Relaxed structures from a DFT study of interstitial N at the (101)[010] symmetric tilt grain boundary in θ-CuAl2

They can include metastable forms and reference structures, such as a clean host or a free molecule. Learned potentials proposed many of the starting structures, and made any amorphous part.

A periodic cell (Al112Cu56N), relaxed in r2SCAN with the first 28 atoms held:
169
Lattice="9.0021 -3.8423 0 6.0014 7.6847 0 0 0 26.5595" pbc="T T T"
Cu 6.043 -1.487 0
Al 4.078 0.1 0
Al 10.079 0.101 0
Al 1.006 0.968 0
Al 7.007 0.969 0
Cu 3.042 2.355 0
Cu 9.043 2.356 0
Al 7.079 3.943 0
Al 13.08 3.943 0
Al 4.006 4.811 0
Al 10.007 4.811 0
Cu 6.042 6.198 0
Al 8.067 -1.391 1.569
Al 5.066 2.451 1.569
Al 11.068 2.452 1.569
Al 8.067 6.294 1.569
Cu 8.968 -3.787 1.955
Cu 5.968 0.055 1.955
Cu 11.969 0.055 1.955
Cu 8.968 3.897 1.955
Cu 8.968 -3.787 24.604
Cu 5.968 0.055 24.604
Cu 11.969 0.055 24.604
Cu 8.968 3.897 24.604
Al 8.067 -1.391 24.991
Al 5.066 2.451 24.991
Al 11.068 2.452 24.991
Al 8.067 6.294 24.991
Al 2.099 1.59 2.367
Al 8.101 1.591 2.369
Al 5.098 5.431 2.367
Al 11.103 5.43 2.368
Al 3.967 0.081 3.504
Al 9.967 0.083 3.508
Al 6.966 3.924 3.503
Al 12.969 3.922 3.504
Cu 9.002 -2.252 3.812
Cu 6.005 1.59 3.815
Cu 12.002 1.588 3.816
Cu 9.001 5.431 3.81
Al 6.959 -0.757 4.177
Al 3.959 3.084 4.175
Al 9.956 3.084 4.176
Al 6.957 6.926 4.176
Al 2.048 1.59 5.361
Al 8.051 1.589 5.374
Al 5.049 5.433 5.367
Al 11.051 5.429 5.362
Cu 3.005 -0.761 5.696
Cu 9.007 -0.759 5.704
Cu 6.005 3.085 5.702
Cu 12.002 3.082 5.701
Al 8.048 -3.1 6.037
Al 5.057 0.741 6.04
Al 11.052 0.743 6.046
Al 8.058 4.579 6.039
Al 6.964 -0.756 7.235
Al 3.965 3.09 7.231
Al 6.963 6.932 7.227
Al 9.959 3.081 7.255
Cu 3.014 0.746 7.564
Cu 9.013 0.748 7.586
Cu 6.012 4.59 7.572
Cu 12.009 4.583 7.574
Al 3.966 -1.605 7.901
Al 9.971 -1.604 7.91
Al 6.978 2.247 7.919
Al 12.966 2.241 7.909
Al 8.055 -3.098 9.103
Al 5.063 0.736 9.089
Al 11.057 0.735 9.108
Al 8.06 4.585 9.096
Cu 3.023 2.239 9.447
Cu 6.012 6.083 9.449
Cu 6.008 -1.606 9.457
Cu 9.011 2.219 9.51
Al 2.048 -0.09 9.754
Al 8.047 -0.117 9.766
Al 11.052 3.745 9.782
Al 5.033 3.763 9.764
Al 3.907 -1.598 10.9
Al 9.932 -1.619 10.91
Al 12.925 2.244 10.924
Al 6.87 2.271 10.916
Cu 6.048 -0.077 11.325
Cu 3.034 3.766 11.329
Cu 9.037 3.793 11.314
Cu 6.07 7.598 11.309
Al 6.969 -2.482 11.688
Al 3.949 1.353 11.659
Al 10.033 1.417 11.734
Al 6.966 5.199 11.687
Cu 9 -2.41 13.283
Al 11.122 -1.12 13.282
Al 4.991 -0.998 13.284
Al 7.772 -0.284 13.293
Al 1.953 -0.16 13.305
N 9.018 1.066 13.286
Cu 5.903 1.467 13.284
Cu 12.081 1.479 13.283
Al 8.059 2.744 13.284
Al 14.112 2.817 13.281
Al 4.973 3.717 13.299
Al 11.015 3.757 13.293
Cu 8.983 5.27 13.286
Al 10.033 1.414 14.836
Al 6.964 -2.49 14.881
Al 3.945 1.346 14.91
Al 6.961 5.192 14.883
Cu 6.046 -0.077 15.246
Cu 3.032 3.767 15.239
Cu 9.036 3.793 15.257
Cu 6.063 7.598 15.26
Al 9.931 -1.617 15.65
Al 12.926 2.249 15.636
Al 3.907 -1.595 15.666
Al 6.87 2.272 15.654
Al 2.046 -0.087 16.804
Al 8.049 -0.122 16.795
Al 11.051 3.748 16.783
Al 5.031 3.764 16.797
Cu 6.008 -1.605 17.112
Cu 3.021 2.24 17.117
Cu 9.012 2.218 17.058
Cu 6.01 6.084 17.115
Al 8.05 -3.099 17.465
Al 5.061 0.736 17.479
Al 11.054 0.734 17.458
Al 8.056 4.586 17.471
Al 6.978 2.247 18.648
Al 3.969 -1.604 18.664
Al 9.972 -1.603 18.657
Al 12.97 2.244 18.658
Cu 3.011 0.745 18.997
Cu 9.012 0.747 18.976
Cu 6.01 4.59 18.991
Cu 12.007 4.582 18.991
Al 6.967 -0.755 19.328
Al 3.97 3.084 19.334
Al 9.96 3.084 19.312
Al 6.967 6.929 19.333
Al 8.046 -3.1 20.525
Al 5.056 0.741 20.521
Al 11.048 0.743 20.518
Al 8.056 4.581 20.522
Cu 3.005 -0.759 20.866
Cu 9.007 -0.758 20.86
Cu 6.006 3.085 20.862
Cu 12.002 3.083 20.864
Al 2.047 1.59 21.201
Al 8.047 1.585 21.187
Al 5.048 5.434 21.196
Al 11.047 5.428 21.2
Al 6.961 -0.757 22.383
Al 3.964 3.085 22.39
Al 9.959 3.085 22.385
Al 6.959 6.928 22.385
Cu 9 -2.253 22.749
Cu 6.003 1.588 22.747
Cu 12.001 1.587 22.745
Cu 9 5.432 22.75
Al 3.968 0.082 23.057
Al 9.967 0.08 23.057
Al 6.965 3.925 23.06
Al 12.967 3.923 23.063
Al 2.1 1.587 24.194
Al 8.101 1.587 24.194
Al 5.101 5.427 24.195
Al 11.102 5.428 24.196

A periodic cell (Al112Cu56N), relaxed in r2SCAN with the first 28 atoms held:
169
Lattice="9.0021 -3.8423 0 6.0014 7.6847 0 0 0 26.5595" pbc="T T T"
Cu 6.043 -1.487 0
Al 4.078 0.1 0
Al 10.079 0.101 0
Al 1.006 0.968 0
Al 7.007 0.969 0
Cu 3.042 2.355 0
Cu 9.043 2.356 0
Al 7.079 3.943 0
Al 13.08 3.943 0
Al 4.006 4.811 0
Al 10.007 4.811 0
Cu 6.042 6.198 0
Al 8.067 -1.391 1.569
Al 5.066 2.451 1.569
Al 11.068 2.452 1.569
Al 8.067 6.294 1.569
Cu 8.968 -3.787 1.955
Cu 5.968 0.055 1.955
Cu 11.969 0.055 1.955
Cu 8.968 3.897 1.955
Cu 8.968 -3.787 24.604
Cu 5.968 0.055 24.604
Cu 11.969 0.055 24.604
Cu 8.968 3.897 24.604
Al 8.067 -1.391 24.991
Al 5.066 2.451 24.991
Al 11.068 2.452 24.991
Al 8.067 6.294 24.991
Al 2.099 1.589 2.368
Al 8.1 1.591 2.368
Al 5.099 5.431 2.368
Al 11.102 5.43 2.369
Al 3.967 0.081 3.507
Al 9.966 0.082 3.509
Al 6.965 3.923 3.504
Al 12.968 3.921 3.505
Cu 9.002 -2.253 3.813
Cu 6.002 1.589 3.816
Cu 12.001 1.587 3.816
Cu 9 5.432 3.812
Al 6.958 -0.758 4.178
Al 3.957 3.084 4.177
Al 9.955 3.084 4.178
Al 6.956 6.926 4.179
Al 2.048 1.59 5.368
Al 8.05 1.587 5.374
Al 5.048 5.432 5.37
Al 11.05 5.429 5.364
Cu 3.005 -0.759 5.702
Cu 9.005 -0.761 5.705
Cu 6.003 3.084 5.703
Cu 12.002 3.081 5.701
Al 8.047 -3.1 6.038
Al 5.057 0.741 6.047
Al 11.054 0.738 6.046
Al 8.054 4.581 6.039
Al 6.964 -0.754 7.241
Al 3.965 3.088 7.244
Al 9.958 3.081 7.248
Al 6.96 6.934 7.229
Cu 3.015 0.749 7.576
Cu 9.015 0.743 7.584
Cu 6.01 4.584 7.578
Cu 12.008 4.584 7.574
Al 3.967 -1.602 7.906
Al 9.975 -1.603 7.919
Al 6.972 2.24 7.917
Al 12.965 2.24 7.908
Al 8.055 -3.096 9.105
Al 5.058 0.741 9.116
Al 11.06 0.733 9.107
Al 8.055 4.586 9.097
Cu 6.008 6.084 9.447
Cu 6.011 -1.603 9.46
Cu 3.032 2.24 9.473
Cu 9.002 2.224 9.491
Al 2.053 -0.104 9.755
Al 8.059 -0.129 9.774
Al 5.027 3.767 9.788
Al 11.048 3.754 9.776
Al 9.969 -1.654 10.917
Al 3.91 -1.605 10.898
Al 6.881 2.273 10.932
Al 12.931 2.255 10.919
Cu 6.038 -0.068 11.331
Cu 9.018 3.796 11.321
Cu 6.07 7.601 11.306
Cu 3.007 3.775 11.364
Al 6.949 -2.474 11.694
Al 3.905 1.399 11.732
Al 10.09 1.558 11.668
Al 6.954 5.201 11.69
Cu 8.969 -2.412 13.283
Al 4.896 -0.908 13.284
Al 10.578 -0.565 13.28
Al 7.708 -0.263 13.291
Al 1.949 -0.122 13.303
N 9.163 0.927 13.286
Cu 5.924 1.514 13.284
Cu 12.1 1.554 13.284
Al 8.139 2.664 13.284
Al 14.136 2.823 13.282
Al 4.915 3.735 13.292
Al 10.995 3.806 13.294
Cu 8.953 5.282 13.286
Al 3.906 1.394 14.84
Al 6.949 -2.479 14.876
Al 10.088 1.553 14.901
Al 6.95 5.195 14.879
Cu 6.037 -0.068 15.239
Cu 3.005 3.776 15.202
Cu 9.016 3.795 15.25
Cu 6.064 7.601 15.262
Al 9.969 -1.654 15.642
Al 6.88 2.273 15.637
Al 12.933 2.26 15.642
Al 3.911 -1.602 15.667
Al 2.053 -0.103 16.802
Al 8.061 -0.135 16.786
Al 5.026 3.767 16.774
Al 11.046 3.758 16.79
Cu 6.011 -1.602 17.109
Cu 3.03 2.242 17.091
Cu 9.001 2.223 17.077
Cu 6.006 6.084 17.117
Al 8.05 -3.096 17.462
Al 5.055 0.741 17.451
Al 11.057 0.731 17.459
Al 8.053 4.587 17.471
Al 9.976 -1.602 18.648
Al 6.971 2.24 18.65
Al 3.971 -1.601 18.659
Al 12.969 2.242 18.659
Cu 3.012 0.748 18.984
Cu 9.013 0.742 18.977
Cu 6.009 4.584 18.986
Cu 12.007 4.582 18.99
Al 6.968 -0.755 19.322
Al 3.971 3.082 19.32
Al 9.958 3.083 19.32
Al 6.965 6.931 19.331
Al 8.045 -3.099 20.524
Al 5.055 0.742 20.513
Al 11.05 0.74 20.518
Al 8.053 4.581 20.522
Cu 3.006 -0.757 20.86
Cu 9.006 -0.76 20.859
Cu 6.004 3.084 20.861
Cu 12.003 3.081 20.864
Al 2.048 1.59 21.193
Al 8.047 1.584 21.187
Al 5.048 5.432 21.195
Al 11.047 5.428 21.197
Al 6.962 -0.758 22.383
Al 3.963 3.084 22.389
Al 9.958 3.084 22.384
Al 6.961 6.928 22.382
Cu 9.002 -2.254 22.748
Cu 6.002 1.587 22.745
Cu 12.001 1.586 22.746
Cu 9.001 5.432 22.748
Al 3.968 0.082 23.054
Al 9.966 0.08 23.057
Al 6.966 3.923 23.058
Al 12.967 3.922 23.061
Al 2.1 1.586 24.194
Al 8.1 1.587 24.194
Al 5.101 5.427 24.194
Al 11.102 5.428 24.195

A slab (Al112Cu56N), relaxed in r2SCAN with the first 28 atoms held:
169
Lattice="9.0021 -3.8423 0 6.0014 7.6847 0 0 0 38.04" pbc="T T F"
Cu 5.957 0.001 16.125
Cu 11.958 0.001 16.125
Cu 8.958 3.843 16.125
Cu 14.96 3.843 16.125
Al 8.061 -1.443 16.526
Al 5.061 2.399 16.526
Al 11.062 2.399 16.526
Al 8.061 6.241 16.526
Cu 6.03 -1.553 18.077
Al 4.078 0.04 18.078
Al 10.079 0.041 18.078
Al 1.004 0.894 18.084
Al 7.005 0.895 18.084
Cu 3.03 2.289 18.077
Cu 9.031 2.29 18.077
Al 7.079 3.883 18.078
Al 13.08 3.883 18.078
Al 4.005 4.737 18.084
Al 10.006 4.737 18.084
Cu 6.03 6.132 18.077
Al 8.042 -1.456 19.645
Al 5.041 2.386 19.645
Al 11.043 2.386 19.645
Al 8.042 6.228 19.645
Cu 5.951 -0.002 20.035
Cu 11.953 -0.001 20.035
Cu 8.952 3.841 20.035
Cu 14.954 3.84 20.035
Al 7.309 -2.102 6.496
Al 4.31 1.743 6.497
Al 10.312 1.743 6.498
Al 7.311 5.585 6.498
Cu 5.966 -0.028 6.761
Cu 11.967 -0.027 6.761
Cu 8.966 3.815 6.761
Cu 14.969 3.816 6.761
Al 3.988 -1.571 7.144
Al 9.989 -1.57 7.144
Al 6.988 2.272 7.146
Al 12.991 2.274 7.144
Al 2.007 -0.08 8.303
Al 8.008 -0.081 8.304
Al 5.007 3.763 8.303
Al 11.009 3.762 8.304
Cu 5.994 -1.621 8.654
Cu 2.993 2.222 8.654
Cu 8.995 2.222 8.654
Cu 5.994 6.064 8.653
Al 8.012 -3.145 9.005
Al 5.012 0.697 9.006
Al 11.012 0.697 9.006
Al 8.012 4.54 9.006
Al 3.952 -1.645 10.179
Al 9.953 -1.645 10.179
Al 6.953 2.198 10.18
Al 12.954 2.198 10.179
Cu 2.977 0.69 10.528
Cu 8.978 0.69 10.529
Cu 5.977 4.533 10.528
Cu 11.979 4.532 10.53
Al 6.942 -0.804 10.855
Al 3.941 3.039 10.855
Al 9.943 3.039 10.855
Al 6.942 6.881 10.854
Al 8.025 -3.156 12.045
Al 5.024 0.686 12.045
Al 11.026 0.686 12.045
Al 8.025 4.529 12.044
Cu 2.98 -0.812 12.396
Cu 8.982 -0.813 12.396
Cu 5.981 3.03 12.396
Cu 11.982 3.03 12.396
Al 2.023 1.538 12.72
Al 8.025 1.537 12.721
Al 5.023 5.379 12.72
Al 11.024 5.379 12.721
Al 6.938 -0.815 13.91
Al 3.938 3.028 13.91
Al 9.94 3.028 13.911
Al 6.938 6.87 13.909
Cu 8.981 -2.31 14.27
Cu 5.981 1.532 14.27
Cu 11.982 1.532 14.269
Cu 8.98 5.375 14.269
Al 3.948 0.02 14.59
Al 9.949 0.02 14.591
Al 6.948 3.864 14.591
Al 12.949 3.862 14.592
Al 2.082 1.532 15.719
Al 8.083 1.533 15.719
Al 5.082 5.376 15.72
Al 11.083 5.375 15.718
Al 2.079 1.536 20.447
Al 5.08 5.374 20.449
Al 11.08 5.376 20.45
Al 8.079 1.536 20.451
Al 3.947 0.031 21.574
Al 9.949 0.029 21.573
Al 6.944 3.872 21.576
Al 12.948 3.87 21.566
Cu 8.984 -2.307 21.892
Cu 5.981 1.536 21.897
Cu 11.983 1.533 21.895
Cu 8.981 5.378 21.892
Al 6.943 -0.809 22.247
Al 3.943 3.032 22.246
Al 9.941 3.034 22.25
Al 6.945 6.878 22.25
Al 2.036 1.541 23.434
Al 8.034 1.538 23.437
Al 5.04 5.381 23.428
Al 11.035 5.381 23.424
Cu 2.989 -0.805 23.771
Cu 8.989 -0.81 23.769
Cu 5.984 3.031 23.78
Cu 11.988 3.031 23.765
Al 8.025 -3.152 24.108
Al 5.03 0.694 24.128
Al 11.039 0.685 24.119
Al 8.033 4.535 24.114
Al 6.948 -0.806 25.292
Al 3.945 3.041 25.321
Al 9.942 3.027 25.31
Al 6.947 6.885 25.294
Cu 2.986 0.703 25.642
Cu 8.989 0.695 25.633
Cu 5.991 4.536 25.636
Cu 11.98 4.529 25.623
Al 3.951 -1.649 25.974
Al 9.965 -1.64 25.988
Al 6.947 2.187 25.987
Al 12.95 2.185 25.975
Al 8.043 -3.148 27.129
Al 5.021 0.689 27.17
Al 11.028 0.686 27.175
Al 8.042 4.534 27.153
Cu 6.001 -1.656 27.482
Cu 3.004 2.202 27.538
Cu 8.979 2.16 27.532
Cu 6.007 6.04 27.485
Al 2.059 -0.168 27.835
Al 8.031 -0.182 27.82
Al 11.04 3.692 27.83
Al 4.995 3.732 27.861
Al 3.972 -1.667 29.019
Al 9.975 -1.671 29.025
Al 6.886 2.213 29.008
Al 12.976 2.221 28.994
Cu 6.001 -0.133 29.349
Cu 8.993 3.716 29.348
Cu 6.026 7.552 29.328
Cu 2.929 3.729 29.438
Al 7.04 -2.453 29.67
Al 3.916 1.366 29.739
Al 10.025 1.485 29.732
Al 6.971 5.194 29.72
Al 1.977 -0.208 30.92
Al 5.05 3.725 30.871
Al 11.1 3.808 30.857
Al 7.716 -0.266 31.169
Cu 5.905 1.459 31.249
Cu 12.177 1.489 31.244
Cu 9.069 -2.396 31.251
N 9.104 0.981 31.347
Cu 9.028 5.171 31.276
Al 4.683 -0.696 31.527
Al 8.149 2.63 31.5
Al 13.863 3.165 31.516
Al 10.438 -0.377 31.592

A slab (Al112Cu56N), relaxed in r2SCAN with the first 28 atoms held:
169
Lattice="9.0021 -3.8423 0 6.0014 7.6847 0 0 0 38.04" pbc="T T F"
Cu 5.957 0.001 16.125
Cu 11.958 0.001 16.125
Cu 8.958 3.843 16.125
Cu 14.96 3.843 16.125
Al 8.061 -1.443 16.526
Al 5.061 2.399 16.526
Al 11.062 2.399 16.526
Al 8.061 6.241 16.526
Cu 6.03 -1.553 18.077
Al 4.078 0.04 18.078
Al 10.079 0.041 18.078
Al 1.004 0.894 18.084
Al 7.005 0.895 18.084
Cu 3.03 2.289 18.077
Cu 9.031 2.29 18.077
Al 7.079 3.883 18.078
Al 13.08 3.883 18.078
Al 4.005 4.737 18.084
Al 10.006 4.737 18.084
Cu 6.03 6.132 18.077
Al 8.042 -1.456 19.645
Al 5.041 2.386 19.645
Al 11.043 2.386 19.645
Al 8.042 6.228 19.645
Cu 5.951 -0.002 20.035
Cu 11.953 -0.001 20.035
Cu 8.952 3.841 20.035
Cu 14.954 3.84 20.035
Al 6.795 -2.616 6.514
Al 4.173 1.574 6.516
Al 10.027 1.554 6.463
Al 7.295 5.518 6.489
Al 10.184 -1.95 6.696
N 9.59 -0.231 6.707
Cu 14.882 3.718 6.718
Cu 5.96 -0.093 6.776
Cu 11.936 -0.063 6.828
Cu 8.941 3.754 6.763
Al 4.005 -1.623 7.097
Al 12.863 2.217 7.091
Al 6.917 2.227 7.18
Al 8.2 -0.138 8.023
Al 2.016 -0.163 8.332
Al 4.969 3.705 8.311
Al 10.985 3.744 8.345
Cu 5.957 6.02 8.612
Cu 6.073 -1.589 8.675
Cu 2.957 2.17 8.68
Cu 8.974 2.253 8.696
Al 8.052 -3.15 9
Al 5.011 0.682 9.028
Al 8.017 4.551 9.022
Al 11.087 0.702 9.112
Al 3.973 -1.657 10.178
Al 9.956 -1.676 10.197
Al 6.938 2.179 10.178
Al 12.986 2.24 10.204
Cu 2.984 0.655 10.549
Cu 8.992 0.657 10.462
Cu 5.961 4.527 10.52
Cu 12.004 4.549 10.538
Al 6.979 -0.793 10.844
Al 3.941 3.005 10.877
Al 9.964 3.045 10.876
Al 6.933 6.86 10.855
Al 8.041 -3.149 12.047
Al 11.035 0.69 12.047
Al 8.027 4.521 12.041
Al 5.029 0.67 12.069
Cu 2.98 -0.828 12.412
Cu 8.999 -0.803 12.389
Cu 5.995 3.028 12.394
Cu 11.997 3.042 12.413
Al 2.028 1.524 12.728
Al 8.033 1.53 12.694
Al 5.036 5.379 12.725
Al 11.031 5.38 12.725
Al 6.949 -0.802 13.901
Al 3.944 3.023 13.908
Al 9.944 3.025 13.91
Al 6.943 6.869 13.921
Cu 8.984 -2.304 14.271
Cu 5.989 1.536 14.277
Cu 11.991 1.529 14.267
Cu 8.988 5.372 14.278
Al 3.952 0.021 14.598
Al 9.954 0.025 14.584
Al 6.947 3.866 14.592
Al 12.955 3.867 14.599
Al 2.082 1.535 15.717
Al 8.088 1.531 15.721
Al 5.087 5.376 15.722
Al 11.09 5.374 15.723
Al 8.078 1.535 20.449
Al 11.08 5.376 20.45
Al 2.076 1.535 20.45
Al 5.079 5.377 20.451
Al 3.944 0.029 21.575
Al 9.946 0.03 21.574
Al 6.946 3.871 21.575
Al 12.948 3.872 21.575
Cu 8.982 -2.308 21.894
Cu 5.98 1.534 21.892
Cu 11.983 1.534 21.894
Cu 8.982 5.376 21.894
Al 6.943 -0.811 22.247
Al 3.94 3.032 22.249
Al 9.942 3.03 22.248
Al 6.942 6.874 22.248
Al 2.033 1.534 23.433
Al 8.034 1.533 23.432
Al 5.034 5.376 23.434
Al 11.036 5.377 23.432
Cu 2.986 -0.813 23.775
Cu 8.988 -0.811 23.774
Cu 5.986 3.029 23.774
Cu 11.988 3.03 23.774
Al 8.035 -3.154 24.121
Al 5.034 0.686 24.121
Al 11.037 0.686 24.122
Al 8.035 4.529 24.122
Al 6.95 -0.806 25.311
Al 3.949 3.035 25.311
Al 9.951 3.036 25.311
Al 6.949 6.878 25.311
Cu 2.987 0.692 25.638
Cu 8.989 0.692 25.638
Cu 5.988 4.534 25.638
Cu 11.989 4.535 25.638
Al 3.952 -1.651 25.986
Al 9.953 -1.651 25.985
Al 6.952 2.191 25.985
Al 12.953 2.191 25.986
Al 8.041 -3.144 27.166
Al 5.039 0.698 27.167
Al 11.041 0.698 27.166
Al 8.04 4.54 27.166
Cu 6.002 -1.653 27.507
Cu 3.001 2.189 27.507
Cu 9.003 2.189 27.506
Cu 6.002 6.032 27.506
Al 2.034 -0.153 27.85
Al 8.035 -0.153 27.849
Al 5.033 3.69 27.849
Al 11.036 3.69 27.849
Al 3.974 -1.651 29.033
Al 9.975 -1.652 29.033
Al 6.975 2.191 29.032
Al 12.976 2.191 29.033
Cu 5.99 -0.123 29.373
Cu 2.989 3.72 29.372
Cu 8.991 3.721 29.371
Cu 5.99 7.562 29.371
Al 6.973 -2.428 29.732
Al 3.971 1.414 29.731
Al 9.974 1.416 29.731
Al 6.974 5.258 29.731
Al 1.993 -0.078 30.886
Al 7.996 -0.078 30.884
Al 4.995 3.765 30.882
Al 10.995 3.766 30.887
Cu 9.018 -2.376 31.267
Cu 6.017 1.467 31.266
Cu 12.019 1.467 31.267
Cu 9.017 5.309 31.268
Al 4.672 -0.6 31.533
Al 10.671 -0.598 31.532
Al 7.675 3.241 31.531
Al 13.674 3.244 31.533

A slab (Al112Cu56N), relaxed in r2SCAN with the first 28 atoms held:
169
Lattice="9.0021 -3.8423 0 6.0014 7.6847 0 0 0 38.04" pbc="T T F"
Cu 5.957 0.001 16.125
Cu 11.958 0.001 16.125
Cu 8.958 3.843 16.125
Cu 14.96 3.843 16.125
Al 8.061 -1.443 16.526
Al 5.061 2.399 16.526
Al 11.062 2.399 16.526
Al 8.061 6.241 16.526
Cu 6.03 -1.553 18.077
Al 4.078 0.04 18.078
Al 10.079 0.041 18.078
Al 1.004 0.894 18.084
Al 7.005 0.895 18.084
Cu 3.03 2.289 18.077
Cu 9.031 2.29 18.077
Al 7.079 3.883 18.078
Al 13.08 3.883 18.078
Al 4.005 4.737 18.084
Al 10.006 4.737 18.084
Cu 6.03 6.132 18.077
Al 8.042 -1.456 19.645
Al 5.041 2.386 19.645
Al 11.043 2.386 19.645
Al 8.042 6.228 19.645
Cu 5.951 -0.002 20.035
Cu 11.953 -0.001 20.035
Cu 8.952 3.841 20.035
Cu 14.954 3.84 20.035
Al 6.732 -2.685 6.508
Al 9.613 1.208 6.502
Al 4.21 1.649 6.514
Al 7.375 5.565 6.475
Cu 5.999 -0.161 6.614
Cu 11.824 -0.017 6.747
N 7.804 0.703 6.72
Cu 14.939 3.782 6.714
Cu 9.062 3.817 6.804
Al 10.083 -1.743 7.07
Al 4.062 -1.57 7.07
Al 12.919 2.234 7.09
Al 7.019 2.364 7.085
Al 4.973 3.74 8.232
Al 8.042 -0.242 8.347
Al 2.066 -0.132 8.303
Al 11.04 3.737 8.375
Cu 5.995 6.05 8.591
Cu 6.01 -1.61 8.707
Cu 3.018 2.211 8.67
Cu 9.045 2.314 8.742
Al 8.038 -3.112 8.962
Al 5.017 0.67 8.997
Al 11.03 0.712 9.001
Al 8.016 4.571 9.03
Al 3.965 -1.652 10.191
Al 9.969 -1.658 10.154
Al 6.953 2.195 10.165
Al 12.969 2.226 10.168
Cu 2.99 0.687 10.543
Cu 8.995 0.701 10.511
Cu 5.954 4.531 10.492
Cu 12.019 4.548 10.571
Al 3.939 3.046 10.847
Al 6.961 6.858 10.824
Al 6.945 -0.786 10.888
Al 9.976 3.061 10.925
Al 8.064 -3.167 12.045
Al 11.035 0.699 12.048
Al 8.015 4.54 12.034
Al 5.029 0.684 12.054
Cu 2.985 -0.818 12.406
Cu 9.002 -0.814 12.376
Cu 5.991 3.029 12.376
Cu 12.01 3.036 12.417
Al 2.03 1.526 12.726
Al 8.033 1.536 12.713
Al 5.036 5.374 12.708
Al 11.031 5.378 12.739
Al 6.954 -0.805 13.914
Al 3.946 3.03 13.903
Al 9.944 3.02 13.92
Al 6.943 6.87 13.912
Cu 8.986 -2.306 14.266
Cu 5.985 1.538 14.268
Cu 11.998 1.528 14.27
Cu 8.982 5.372 14.278
Al 3.949 0.023 14.592
Al 9.959 0.023 14.579
Al 6.948 3.865 14.583
Al 12.957 3.867 14.603
Al 2.081 1.538 15.714
Al 8.088 1.53 15.716
Al 5.088 5.372 15.725
Al 11.088 5.375 15.722
Al 2.078 1.534 20.449
Al 8.081 1.535 20.45
Al 5.079 5.377 20.45
Al 11.082 5.376 20.451
Al 3.946 0.031 21.576
Al 9.948 0.029 21.575
Al 6.947 3.873 21.576
Al 12.949 3.871 21.577
Cu 8.984 -2.308 21.894
Cu 5.984 1.534 21.892
Cu 11.984 1.535 21.894
Cu 8.984 5.377 21.892
Al 6.945 -0.81 22.248
Al 3.944 3.031 22.247
Al 9.944 3.031 22.249
Al 6.944 6.873 22.249
Al 2.038 1.533 23.432
Al 8.037 1.534 23.434
Al 5.037 5.376 23.434
Al 11.039 5.376 23.432
Cu 2.99 -0.813 23.775
Cu 8.991 -0.814 23.775
Cu 5.989 3.029 23.775
Cu 11.991 3.029 23.776
Al 8.038 -3.157 24.122
Al 5.038 0.687 24.121
Al 11.039 0.686 24.122
Al 8.037 4.529 24.12
Al 6.953 -0.807 25.311
Al 3.952 3.035 25.311
Al 9.953 3.036 25.31
Al 6.953 6.877 25.31
Cu 2.991 0.692 25.638
Cu 8.993 0.691 25.638
Cu 5.992 4.534 25.639
Cu 11.993 4.534 25.638
Al 3.956 -1.651 25.986
Al 9.958 -1.652 25.987
Al 6.957 2.191 25.985
Al 12.958 2.191 25.986
Al 8.045 -3.146 27.167
Al 5.045 0.697 27.166
Al 11.046 0.697 27.167
Al 8.045 4.538 27.166
Cu 6.007 -1.655 27.507
Cu 3.007 2.188 27.507
Cu 9.008 2.188 27.507
Cu 6.007 6.031 27.507
Al 2.039 -0.154 27.849
Al 8.04 -0.154 27.848
Al 5.04 3.688 27.849
Al 11.041 3.688 27.849
Al 3.98 -1.653 29.033
Al 9.981 -1.653 29.031
Al 6.981 2.19 29.034
Al 12.982 2.189 29.033
Cu 5.996 -0.124 29.371
Cu 2.996 3.718 29.372
Cu 8.997 3.719 29.371
Cu 5.996 7.56 29.372
Al 6.978 -2.43 29.732
Al 3.979 1.414 29.732
Al 9.98 1.415 29.732
Al 6.98 5.256 29.733
Al 2.001 -0.079 30.884
Al 8.002 -0.08 30.884
Al 5.002 3.764 30.885
Al 11.001 3.763 30.888
Cu 9.024 -2.378 31.266
Cu 6.024 1.465 31.267
Cu 12.025 1.464 31.268
Cu 9.024 5.307 31.268
Al 4.68 -0.603 31.532
Al 10.68 -0.602 31.531
Al 7.681 3.241 31.533
Al 13.681 3.24 31.533
